Relaxed structures: P63/mmc TaS2(0001) on Fm-3m K2Te(111)

3 cells of TaS2(0001) on 1 of K2Te(111), with [01-10] along [10-1]; the film is strained by −0.1% and −0.1% in the plane and +0.1% along its normal. The learned potential PET-MAD placed the film on the substrate, for up to three pairs of terminations. DFT then relaxed up to 6 Å on each side of the interface, with the rest of the substrate held and the rest of the film rigid, and the same atoms of each slab alone.

The interface (8 K, 12 S, 6 Ta and 4 Te atoms), relaxed in r2SCAN+rVV10:
30
Lattice="5.7496 0 0 -2.8748 4.9793 0 0 0 43.2" pbc="T T F"
K -0.001 3.322 7.428
Te 0 0.001 8.534
K 2.883 1.669 9.747
K 0 0 12.081
Te 2.875 1.66 13.255
K 0 3.32 14.428
K 2.875 1.66 16.775
Te 0 3.32 17.949
K 0 0 19.123
K 0.012 3.327 21.545
Te 0.015 0.009 22.569
K 2.893 1.671 23.999
S 3.869 0.017 26.602
S 0.981 1.683 26.602
S -1.882 3.349 26.601
Ta 0.033 0.025 28.166
Ta 2.907 1.685 28.165
Ta 0.031 3.346 28.168
S 3.865 0.026 29.708
S 0.991 1.684 29.708
S -1.886 3.344 29.708
S 1.947 0.031 32.672
S -0.928 1.691 32.672
S 1.947 3.351 32.672
Ta 0.029 0.031 34.218
Ta 2.904 1.691 34.218
Ta 0.029 3.351 34.218
S 1.947 0.03 35.778
S -0.927 1.689 35.778
S 1.947 3.349 35.778

The strained slab of P63/mmc TaS2(0001) alone (12 S and 6 Ta atoms), relaxed in r2SCAN+rVV10:
18
Lattice="5.7496 0 0 -2.8748 4.9793 0 0 0 22.4" pbc="T T F"
S 3.871 0.025 6.61
S 0.996 1.685 6.61
S -1.879 3.345 6.61
Ta 0.036 0.023 8.168
Ta 2.911 1.683 8.168
Ta 0.036 3.343 8.168
S 3.872 0.028 9.717
S 0.997 1.688 9.717
S -1.878 3.348 9.717
S 1.947 0.026 12.683
S -0.928 1.686 12.683
S 1.947 3.346 12.683
Ta 0.029 0.026 14.229
Ta 2.904 1.686 14.229
Ta 0.029 3.346 14.229
S 1.947 0.025 15.79
S -0.928 1.685 15.79
S 1.947 3.344 15.79
